Relaxed structures from a DFT study of interstitial Al at the Frank partial of interstitial type in Si (Fd-3m)

They can include metastable forms and reference structures, such as a clean host or a free molecule. Learned potentials proposed many of the starting structures, and made any amorphous part.

The defect in the dipole's cell (AlSi624, charge -1), relaxed in r2SCAN:
625
Lattice="20.0514 -20.3168 -0.0005 20.2121 20.3168 -0.0013 0 0 15.3992" pbc="T T T"
Si 25.353 -12.413 0.022
Si 18.64 -9.768 0.022
Si 14.148 -9.109 0.008
Si 20.885 -9.036 0.041
Si 14.15 -6.732 0.045
Si 28.051 3.39 0.037
Si 30.123 4.485 0.004
Si 25.576 6.814 0.033
Si 18.805 9.02 0.036
Si 25.587 9.204 -0.001
Si 21.053 9.774 0.015
Si 14.333 12.391 0.018
Si 25.367 -10.074 0.058
Si 27.654 -9.555 0.103
Si 27.646 -7.18 0.114
Si 20.902 -6.691 0.08
Si 29.918 -6.62 0.122
Si 23.174 -6.032 0.098
Si 16.384 -5.879 0.069
Si 29.924 -4.243 0.148
Si 23.204 -3.67 0.132
Si 16.394 -3.505 0.119
Si 11.802 -2.802 0.123
Si 18.671 -2.734 0.127
Si 21.061 2.749 0.122
Si 23.341 3.534 0.108
Si 16.465 3.6 0.138
Si 23.348 5.919 0.06
Si 16.507 5.976 0.097
Si 9.782 6.547 0.132
Si 18.786 6.668 0.075
Si 12.049 7.123 0.117
Si 12.045 9.5 0.099
Si 14.326 10.047 0.056
Si 25.474 -3 0.154
Si 18.724 -0.363 0.189
Si 21.001 0.376 0.185
Si 14.176 2.89 0.167
Si 9.76 4.154 0.177
Si 25.449 -0.613 0.28
Si 14.181 0.472 0.28
Si 27.765 -0.43 0.438
Si 11.917 -0.293 0.429
Al 29.346 1.385 0.378
Si 8.287 -1.33 1.473
Si 5.999 -1.13 1.598
Si 33.556 1.179 1.579
Si 35.764 -1.916 1.735
Si 33.637 -1.087 1.679
Si 5.94 1.129 1.655
Si 3.828 1.953 1.741
Si 37.779 1.981 1.735
Si 22.066 18.355 1.733
Si 19.716 -19.145 1.752
Si 17.553 -15.993 1.845
Si 6.379 -4.75 1.844
Si 8.5 -3.622 1.844
Si 31.316 1.633 1.777
Si 22.119 16.014 1.835
Si 19.917 19.161 1.752
Si 24.114 -16.067 1.873
Si 19.748 -15.207 1.86
Si 26.442 -13.265 1.946
Si 13.124 -13.1 1.887
Si 19.749 -12.877 1.903
Si 15.299 -12.175 1.903
Si 21.984 -12.157 1.923
Si 15.293 -9.828 1.935
Si 10.817 -9.535 1.899
Si 10.858 -7.164 1.895
Si 33.315 -4.744 1.894
Si 35.601 -4.229 1.864
Si 6.36 4.73 1.902
Si 33.38 4.913 1.88
Si 28.854 7.28 1.898
Si 22.204 9.036 1.943
Si 28.888 9.645 1.905
Si 24.428 9.906 1.923
Si 17.702 12.155 1.916
Si 24.43 12.262 1.886
Si 19.936 12.887 1.895
Si 13.248 13.245 1.944
Si 26.612 13.243 1.869
Si 19.924 15.22 1.852
Si 28.743 -10.465 2.031
Si 22.005 -9.824 1.963
Si 24.282 -9.209 1.988
Si 17.517 -8.997 1.953
Si 31.005 -7.54 2.036
Si 24.302 -6.851 2.021
Si 17.527 -6.64 1.993
Si 26.584 -6.244 2.046
Si 12.983 -6.011 1.976
Si 19.787 -5.88 2.009
Si 12.971 -3.58 2.039
Si 19.82 -3.516 2.049
Si 24.525 2.747 2.016
Si 19.904 3.528 2.043
Si 26.774 3.685 2.011
Si 31.256 3.914 1.984
Si 19.932 5.893 2.003
Si 26.73 6.104 1.976
Si 13.118 6.194 2.046
Si 22.194 6.672 1.982
Si 15.397 6.82 2.019
Si 8.696 7.476 2.043
Si 15.416 9.183 1.983
Si 17.689 9.818 1.958
Si 10.962 10.408 2.029
Si 26.617 -3.844 2.076
Si 22.107 -2.8 2.06
Si 15.235 -2.73 2.051
Si 22.142 -0.415 2.115
Si 17.582 0.422 2.121
Si 17.613 2.798 2.064
Si 10.797 3.15 2.137
Si 13.079 3.791 2.082
Si 28.93 -3.331 2.179
Si 15.313 -0.338 2.177
Si 24.41 0.338 2.163
Si 10.876 0.716 2.429
Si 28.873 -0.973 2.484
Si 8.819 -0.063 3.336
Si 30.837 0.075 3.418
Si 5.018 -1.917 3.545
Si 34.6 1.953 3.517
Si 32.504 -1.584 3.632
Si 2.861 -1.154 3.648
Si 36.758 1.181 3.646
Si 7.142 1.597 3.574
Si 20.735 -18.344 3.681
Si 36.8 -1.135 3.656
Si 2.823 1.157 3.664
Si 18.891 18.36 3.675
Si 20.825 -16.004 3.78
Si 23.043 -15.271 3.801
Si 16.481 -15.218 3.785
Si 23.076 -12.959 3.844
Si 16.44 -12.894 3.822
Si 18.65 -12.095 3.835
Si 11.958 -10.193 3.831
Si 7.57 -7.668 3.805
Si 9.708 -6.514 3.81
Si 5.173 -4.204 3.759
Si 9.725 -4.13 3.794
Si 32.241 -3.885 3.822
Si 7.446 3.877 3.823
Si 34.529 4.248 3.781
Si 29.973 6.649 3.841
Si 32.13 7.767 3.814
Si 27.742 10.291 3.83
Si 21.05 12.116 3.824
Si 23.26 12.931 3.808
Si 16.609 12.962 3.836
Si 16.628 15.279 3.789
Si 23.217 15.252 3.766
Si 18.843 16.016 3.771
Si 25.356 -12.41 3.873
Si 25.372 -10.07 3.91
Si 18.655 -9.754 3.874
Si 14.123 -9.141 3.863
Si 20.902 -9.014 3.892
Si 14.137 -6.753 3.9
Si 20.927 -6.663 3.929
Si 23.206 -5.983 3.947
Si 16.373 -5.89 3.922
Si 27.934 2.829 3.92
Si 23.356 3.526 3.943
Si 29.942 4.284 3.864
Si 23.351 5.914 3.908
Si 16.507 5.975 3.947
Si 18.786 6.668 3.924
Si 25.573 6.829 3.893
Si 18.805 9.02 3.885
Si 25.584 9.216 3.859
Si 21.052 9.774 3.865
Si 14.327 10.045 3.907
Si 14.335 12.389 3.869
Si 27.658 -9.549 3.953
Si 27.659 -7.172 3.968
Si 29.938 -6.648 4
Si 23.25 -3.606 3.982
Si 16.387 -3.512 3.97
Si 25.538 -2.907 4.004
Si 11.801 -2.802 3.974
Si 18.666 -2.738 3.977
Si 18.722 -0.366 4.038
Si 21 0.373 4.032
Si 21.067 2.748 3.966
Si 14.177 2.888 4.016
Si 16.465 3.6 3.987
Si 9.761 4.153 4.028
Si 9.783 6.546 3.982
Si 12.05 7.122 3.969
Si 12.046 9.499 3.952
Si 29.954 -4.282 4.059
Si 25.539 -0.482 4.11
Si 14.18 0.471 4.129
Si 27.819 0.246 4.225
Si 11.916 -0.292 4.279
Si 8.286 -1.328 5.324
Si 5.998 -1.129 5.447
Si 33.649 1.165 5.444
Si 31.353 1.356 5.373
Si 33.727 -1.099 5.536
Si 5.938 1.131 5.503
Si 19.716 -19.145 5.6
Si 35.83 -1.942 5.596
Si 3.825 1.954 5.59
Si 37.78 1.983 5.581
Si 22.06 18.358 5.579
Si 19.909 19.161 5.598
Si 24.115 -16.066 5.722
Si 17.566 -15.991 5.7
Si 19.759 -15.204 5.713
Si 13.084 -13.189 5.728
Si 15.268 -12.219 5.747
Si 10.856 -7.168 5.746
Si 6.377 -4.747 5.696
Si 33.327 -4.741 5.745
Si 35.618 -4.245 5.719
Si 8.498 -3.62 5.695
Si 31.187 3.67 5.716
Si 33.309 4.799 5.704
Si 24.427 12.266 5.74
Si 19.935 12.887 5.744
Si 26.608 13.247 5.723
Si 19.924 15.22 5.701
Si 22.116 16.018 5.682
Si 26.443 -13.264 5.796
Si 19.758 -12.873 5.754
Si 21.991 -12.15 5.773
Si 15.277 -9.862 5.782
Si 22.014 -9.815 5.813
Si 10.81 -9.541 5.754
Si 24.289 -9.195 5.835
Si 17.506 -9.013 5.801
Si 17.523 -6.652 5.841
Si 12.979 -6.015 5.827
Si 6.36 4.73 5.751
Si 26.733 6.057 5.808
Si 22.194 6.667 5.83
Si 28.83 7.274 5.768
Si 22.202 9.033 5.793
Si 15.416 9.182 5.833
Si 28.882 9.644 5.762
Si 17.689 9.818 5.807
Si 24.424 9.91 5.778
Si 17.702 12.155 5.764
Si 13.254 13.247 5.796
Si 28.746 -10.464 5.881
Si 31.014 -7.552 5.904
Si 24.312 -6.832 5.868
Si 26.593 -6.22 5.891
Si 19.785 -5.883 5.857
Si 26.628 -3.812 5.923
Si 12.969 -3.583 5.89
Si 19.819 -3.519 5.896
Si 22.108 -2.793 5.909
Si 15.231 -2.732 5.902
Si 24.492 2.744 5.887
Si 17.614 2.796 5.912
Si 19.906 3.526 5.889
Si 26.755 3.6 5.851
Si 13.08 3.787 5.932
Si 19.931 5.892 5.852
Si 13.119 6.188 5.894
Si 15.398 6.818 5.869
Si 8.697 7.478 5.892
Si 10.968 10.399 5.889
Si 28.909 -3.187 5.972
Si 22.14 -0.415 5.963
Si 15.31 -0.339 6.026
Si 24.41 0.343 6.008
Si 17.578 0.421 5.969
Si 10.798 3.148 5.987
Si 28.826 -0.74 6.25
Si 10.876 0.716 6.28
Si 8.817 -0.061 7.186
Si 30.844 0.078 7.217
Si 5.014 -1.911 7.393
Si 7.139 1.596 7.424
Si 34.629 1.945 7.4
Si 20.733 -18.343 7.531
Si 32.522 -1.58 7.451
Si 2.856 -1.154 7.496
Si 36.824 -1.139 7.522
Si 2.821 1.157 7.514
Si 36.783 1.175 7.501
Si 18.91 18.357 7.536
Si 20.831 -16.003 7.632
Si 16.464 -15.223 7.625
Si 5.169 -4.197 7.608
Si 9.723 -4.132 7.644
Si 34.507 4.238 7.618
Si 16.637 15.271 7.646
Si 23.213 15.26 7.614
Si 18.85 16.014 7.625
Si 23.047 -15.269 7.651
Si 23.08 -12.957 7.694
Si 16.432 -12.901 7.666
Si 25.36 -12.405 7.721
Si 18.645 -12.098 7.681
Si 11.958 -10.213 7.674
Si 18.651 -9.758 7.721
Si 14.119 -9.152 7.709
Si 20.9 -9.014 7.74
Si 14.136 -6.762 7.746
Si 9.705 -6.518 7.66
Si 32.244 -3.875 7.664
Si 7.445 3.876 7.672
Si 29.97 4.185 7.662
Si 29.99 6.581 7.662
Si 25.577 6.791 7.735
Si 32.125 7.74 7.654
Si 18.804 9.019 7.735
Si 25.584 9.191 7.701
Si 21.05 9.772 7.713
Si 27.735 10.284 7.683
Si 21.047 12.116 7.673
Si 14.339 12.389 7.72
Si 27.778 12.644 7.656
Si 23.253 12.941 7.654
Si 16.615 12.956 7.69
Si 25.376 -10.063 7.757
Si 27.662 -9.54 7.799
Si 27.658 -7.159 7.812
Si 20.925 -6.664 7.777
Si 29.925 -6.587 7.823
Si 23.204 -5.981 7.795
Si 16.371 -5.895 7.769
Si 23.247 -3.605 7.832
Si 16.386 -3.516 7.818
Si 11.799 -2.803 7.824
Si 18.664 -2.74 7.825
Si 21.055 2.747 7.822
Si 27.907 2.823 7.804
Si 23.336 3.526 7.809
Si 16.468 3.598 7.837
Si 23.344 5.911 7.762
Si 16.507 5.973 7.797
Si 9.783 6.543 7.831
Si 18.786 6.666 7.774
Si 12.053 7.11 7.818
Si 12.052 9.481 7.8
Si 14.328 10.044 7.757
Si 29.936 -4.188 7.863
Si 25.533 -2.901 7.856
Si 18.717 -0.367 7.885
Si 20.993 0.373 7.879
Si 14.178 2.888 7.867
Si 9.76 4.151 7.877
Si 25.524 -0.475 7.965
Si 14.18 0.47 7.98
Si 11.916 -0.293 8.129
Si 27.786 0.283 8.099
Si 8.283 -1.327 9.172
Si 31.359 1.368 9.175
Si 5.995 -1.128 9.298
Si 33.648 1.156 9.306
Si 35.816 -1.942 9.445
Si 33.704 -1.11 9.391
Si 5.936 1.131 9.355
Si 3.823 1.953 9.441
Si 37.786 1.982 9.441
Si 22.069 18.357 9.436
Si 19.721 -19.145 9.455
Si 17.558 -15.993 9.542
Si 6.374 -4.741 9.543
Si 8.496 -3.617 9.543
Si 22.119 16.017 9.537
Si 19.921 19.161 9.456
Si 24.115 -16.068 9.573
Si 19.752 -15.206 9.558
Si 26.442 -13.266 9.644
Si 13.083 -13.192 9.574
Si 19.754 -12.875 9.6
Si 15.266 -12.222 9.593
Si 21.988 -12.153 9.62
Si 15.275 -9.865 9.629
Si 10.812 -9.553 9.597
Si 17.503 -9.017 9.648
Si 10.857 -7.176 9.591
Si 33.322 -4.736 9.594
Si 35.615 -4.246 9.566
Si 31.19 3.666 9.565
Si 6.36 4.729 9.6
Si 33.307 4.797 9.551
Si 28.849 7.229 9.6
Si 22.199 9.036 9.642
Si 28.892 9.612 9.597
Si 24.418 9.917 9.611
Si 17.705 12.152 9.618
Si 24.423 12.271 9.579
Si 19.937 12.886 9.596
Si 13.251 13.25 9.641
Si 26.603 13.255 9.569
Si 19.928 15.218 9.553
Si 28.744 -10.466 9.725
Si 22.01 -9.819 9.66
Si 24.286 -9.199 9.683
Si 31.01 -7.552 9.714
Si 24.306 -6.836 9.716
Si 17.519 -6.656 9.688
Si 26.587 -6.227 9.739
Si 12.98 -6.019 9.674
Si 19.781 -5.887 9.705
Si 12.97 -3.585 9.737
Si 19.813 -3.524 9.745
Si 24.487 2.738 9.746
Si 19.906 3.527 9.747
Si 26.748 3.601 9.729
Si 19.929 5.892 9.703
Si 26.732 6.054 9.667
Si 13.119 6.188 9.748
Si 22.191 6.67 9.683
Si 15.398 6.816 9.719
Si 8.697 7.476 9.739
Si 15.418 9.179 9.682
Si 17.69 9.816 9.658
Si 10.965 10.398 9.717
Si 26.62 -3.82 9.77
Si 28.9 -3.185 9.816
Si 22.099 -2.799 9.759
Si 15.232 -2.733 9.75
Si 22.122 -0.42 9.812
Si 17.581 0.42 9.821
Si 17.614 2.796 9.766
Si 10.797 3.149 9.836
Si 13.08 3.787 9.783
Si 15.313 -0.34 9.877
Si 24.383 0.336 9.86
Si 28.805 -0.733 10.104
Si 10.875 0.716 10.129
Si 8.818 -0.062 11.035
Si 30.83 0.106 11.025
Si 5.017 -1.914 11.247
Si 32.486 -1.576 11.306
Si 7.141 1.597 11.273
Si 34.614 1.945 11.263
Si 20.733 -18.346 11.387
Si 2.86 -1.153 11.353
Si 36.818 -1.139 11.367
Si 2.821 1.157 11.368
Si 36.771 1.175 11.354
Si 18.905 18.358 11.384
Si 20.822 -16.005 11.48
Si 23.04 -15.274 11.5
Si 16.466 -15.224 11.472
Si 23.072 -12.963 11.542
Si 16.433 -12.901 11.511
Si 18.644 -12.101 11.528
Si 11.959 -10.21 11.522
Si 7.571 -7.668 11.493
Si 9.707 -6.512 11.501
Si 5.171 -4.2 11.461
Si 9.725 -4.128 11.489
Si 32.231 -3.879 11.513
Si 7.446 3.877 11.523
Si 29.986 4.175 11.527
Si 34.511 4.241 11.466
Si 30.001 6.575 11.515
Si 32.13 7.743 11.501
Si 25.579 9.227 11.532
Si 27.741 10.291 11.51
Si 21.049 12.116 11.525
Si 23.259 12.932 11.507
Si 16.612 12.957 11.539
Si 16.634 15.273 11.495
Si 23.217 15.253 11.467
Si 18.849 16.014 11.473
Si 25.353 -12.415 11.568
Si 25.366 -10.077 11.604
Si 18.648 -9.761 11.569
Si 27.652 -9.557 11.646
Si 14.12 -9.151 11.557
Si 20.895 -9.022 11.588
Si 14.137 -6.76 11.595
Si 20.917 -6.672 11.625
Si 29.924 -6.65 11.64
Si 23.194 -5.996 11.644
Si 16.372 -5.895 11.618
Si 23.347 5.917 11.611
Si 16.507 5.975 11.648
Si 18.786 6.668 11.626
Si 25.563 6.845 11.561
Si 18.804 9.02 11.587
Si 12.046 9.499 11.647
Si 21.051 9.774 11.565
Si 14.327 10.043 11.603
Si 14.337 12.386 11.564
Si 27.645 -7.184 11.657
Si 29.935 -4.286 11.657
Si 23.233 -3.62 11.68
Si 16.386 -3.515 11.667
Si 25.516 -2.932 11.707
Si 11.801 -2.801 11.671
Si 18.664 -2.74 11.675
Si 18.721 -0.367 11.739
Si 20.999 0.372 11.739
Si 21.065 2.748 11.678
Si 27.912 2.813 11.669
Si 14.177 2.888 11.717
Si 23.351 3.529 11.672
Si 16.465 3.6 11.687
Si 9.76 4.153 11.727
Si 9.782 6.546 11.681
Si 12.049 7.122 11.667
Si 25.486 -0.503 11.806
Si 14.181 0.471 11.829
Si 27.726 0.236 11.948
Si 11.917 -0.292 11.977
Si 8.288 -1.329 13.023
Si 31.312 1.358 13.017
Si 6 -1.129 13.148
Si 33.693 -1.109 13.235
Si 5.94 1.13 13.205
Si 33.61 1.156 13.157
Si 19.713 -19.145 13.307
Si 35.809 -1.935 13.29
Si 3.828 1.954 13.291
Si 37.774 1.98 13.294
Si 22.063 18.356 13.287
Si 19.912 19.161 13.308
Si 24.113 -16.066 13.422
Si 17.549 -15.995 13.395
Si 19.744 -15.212 13.409
Si 13.097 -13.175 13.419
Si 15.276 -12.214 13.439
Si 10.814 -9.533 13.44
Si 10.856 -7.162 13.436
Si 6.38 -4.75 13.393
Si 33.322 -4.75 13.431
Si 35.612 -4.241 13.413
Si 8.5 -3.621 13.393
Si 31.207 3.684 13.45
Si 33.318 4.811 13.396
Si 28.857 7.277 13.435
Si 28.888 9.643 13.432
Si 24.43 12.263 13.435
Si 19.935 12.888 13.446
Si 26.612 13.243 13.417
Si 19.924 15.22 13.404
Si 22.118 16.015 13.386
Si 26.441 -13.264 13.495
Si 19.744 -12.884 13.451
Si 21.977 -12.168 13.47
Si 15.281 -9.856 13.477
Si 21.992 -9.839 13.511
Si 24.265 -9.232 13.532
Si 17.507 -9.013 13.497
Si 17.523 -6.651 13.538
Si 12.982 -6.011 13.522
Si 26.752 3.733 13.515
Si 6.359 4.73 13.45
Si 26.717 6.131 13.478
Si 22.193 6.673 13.532
Si 22.203 9.037 13.492
Si 15.415 9.183 13.533
Si 17.689 9.819 13.509
Si 24.428 9.907 13.469
Si 17.702 12.156 13.469
Si 13.25 13.24 13.485
Si 28.742 -10.464 13.578
Si 31.003 -7.535 13.576
Si 24.272 -6.882 13.565
Si 26.545 -6.292 13.587
Si 19.783 -5.886 13.555
Si 26.562 -3.916 13.615
Si 12.971 -3.58 13.586
Si 19.817 -3.521 13.595
Si 28.852 -3.408 13.583
Si 22.103 -2.802 13.612
Si 15.234 -2.73 13.6
Si 17.612 2.797 13.615
Si 24.524 2.753 13.608
Si 19.903 3.528 13.594
Si 13.079 3.79 13.632
Si 19.931 5.893 13.553
Si 13.117 6.193 13.595
Si 15.397 6.82 13.569
Si 8.696 7.477 13.59
Si 10.961 10.411 13.575
Si 22.144 -0.417 13.67
Si 15.313 -0.338 13.726
Si 24.417 0.334 13.728
Si 17.581 0.421 13.671
Si 10.797 3.15 13.686
Si 28.716 -1.069 13.784
Si 10.877 0.716 13.979
Si 30.706 -0.238 14.548
Si 8.82 -0.063 14.885
Si 5.019 -1.917 15.095
Si 32.485 -1.627 15.139
Si 7.143 1.597 15.124
Si 34.59 1.958 15.099
Si 20.736 -18.345 15.233
Si 2.862 -1.155 15.199
Si 36.801 -1.135 15.219
Si 2.824 1.156 15.215
Si 36.749 1.179 15.205
Si 18.891 18.361 15.237
Si 20.823 -16.005 15.329
Si 16.458 -15.223 15.326
Si 7.573 -7.676 15.348
Si 5.173 -4.204 15.308
Si 9.726 -4.132 15.341
Si 34.497 4.253 15.324
Si 16.627 15.28 15.346
Si 23.217 15.252 15.316
Si 18.843 16.017 15.324
Si 23.041 -15.273 15.35
Si 23.072 -12.962 15.393
Si 16.427 -12.899 15.366
Si 18.638 -12.106 15.38
Si 11.993 -10.131 15.369
Si 9.709 -6.518 15.355
Si 32.232 -3.919 15.351
Si 7.445 3.877 15.372
Si 30.087 6.793 15.357
Si 32.204 7.856 15.35
Si 27.745 10.279 15.368
Si 21.05 12.116 15.374
Si 23.26 12.932 15.356
Si 16.609 12.963 15.39
